Relaxed structures: Fm-3m Cu(110) on F-43m InP(110)

8 cells of Cu(110) on 3 of InP(110), with [001] along [1-1-2]; the film is strained by +1.0% and +1.0% in the plane and −0.5% along its normal. The learned potential PET-MAD placed the film on the substrate, for up to three pairs of terminations. DFT then relaxed up to 6 Å on each side of the interface, with the rest of the substrate held and the rest of the film rigid, and the same atoms of each slab alone.

The strained slab of Fm-3m Cu(110) alone (Cu80), relaxed in r2SCAN+rVV10:
80
Lattice="4.162 5.886 0 -8.3241 5.886 0 0 0 24" pbc="T T F"
Cu -0.519 2.583 6.444
Cu -2.6 4.055 6.444
Cu -4.681 5.526 6.444
Cu 1.562 5.527 6.444
Cu -6.762 6.998 6.444
Cu -0.519 6.998 6.444
Cu -2.6 8.47 6.444
Cu -4.681 9.941 6.444
Cu -0.519 0.377 7.569
Cu -2.6 1.848 7.569
Cu -4.681 3.32 7.569
Cu 1.562 3.32 7.569
Cu -6.762 4.791 7.569
Cu -0.519 4.791 7.569
Cu -2.6 6.263 7.569
Cu -4.681 7.734 7.569
Cu -0.52 2.585 8.859
Cu -2.601 4.056 8.859
Cu -4.682 5.528 8.859
Cu 1.561 5.527 8.859
Cu -6.763 6.999 8.859
Cu -0.52 6.999 8.859
Cu -2.601 8.47 8.859
Cu -4.682 9.942 8.859
Cu -0.521 0.378 10.099
Cu -2.602 1.849 10.098
Cu -4.683 3.321 10.098
Cu 1.56 3.321 10.099
Cu -6.764 4.793 10.098
Cu -0.521 4.793 10.099
Cu -2.602 6.264 10.098
Cu -4.683 7.735 10.099
Cu -0.522 2.586 11.363
Cu -2.603 4.058 11.363
Cu -4.684 5.529 11.363
Cu 1.559 5.529 11.363
Cu -6.765 7.001 11.363
Cu -0.522 7.001 11.363
Cu -2.603 8.472 11.363
Cu -4.684 9.944 11.363
Cu -0.522 0.38 12.619
Cu -2.604 1.851 12.619
Cu -4.685 3.323 12.619
Cu 1.558 3.323 12.619
Cu -6.766 4.794 12.619
Cu -0.522 4.794 12.619
Cu -2.604 6.266 12.619
Cu -4.685 7.737 12.619
Cu -0.522 2.586 13.848
Cu -2.603 4.058 13.848
Cu -4.684 5.529 13.848
Cu 1.559 5.529 13.848
Cu -6.765 7.001 13.848
Cu -0.522 7.001 13.848
Cu -2.603 8.472 13.848
Cu -4.684 9.944 13.848
Cu -0.52 0.377 15.073
Cu -2.601 1.849 15.073
Cu -4.682 3.32 15.073
Cu 1.561 3.32 15.073
Cu -6.763 4.792 15.073
Cu -0.52 4.792 15.073
Cu -2.601 6.263 15.073
Cu -4.682 7.735 15.073
Cu -0.521 2.582 16.368
Cu -2.602 4.053 16.368
Cu -4.683 5.525 16.368
Cu 1.56 5.525 16.368
Cu -6.764 6.996 16.368
Cu -0.521 6.996 16.368
Cu -2.602 8.468 16.368
Cu -4.683 9.939 16.368
Cu -0.522 0.374 17.484
Cu -2.604 1.845 17.484
Cu -4.685 3.317 17.484
Cu 1.558 3.317 17.484
Cu -6.766 4.789 17.484
Cu -0.522 4.789 17.484
Cu -2.604 6.26 17.484
Cu -4.685 7.732 17.484
